Relaxed surfaces of TiN2Li2 (P-3m1)

Miller indices refer to the conventional cell with roughly a = 3.1 Å, c = 5.3 Å. A slab's termination, or an adsorbate's site, needn't be the most stable one. Unless it was free, the lattice is the bulk crystal's, which may come from another functional.

A (0001) slab (6 Li, 6 N and 3 Ti atoms), relaxed in r2SCAN:
15
Lattice="3.0646 0 0 -1.5323 2.6541 0 0 0 29.4221" pbc="T T F"
Li 0 1.769 7.337
N 1.532 0.885 8.215
Ti 0 0 9.344
N 0 1.769 10.483
Li 1.532 0.885 11.332
Li 0 1.769 12.721
N 1.532 0.885 13.573
Ti 0 0 14.711
N 0 1.769 15.849
Li 1.532 0.885 16.701
Li 0 1.769 18.09
N 1.532 0.885 18.939
Ti 0 0 20.078
N 0 1.769 21.207
Li 1.532 0.885 22.085
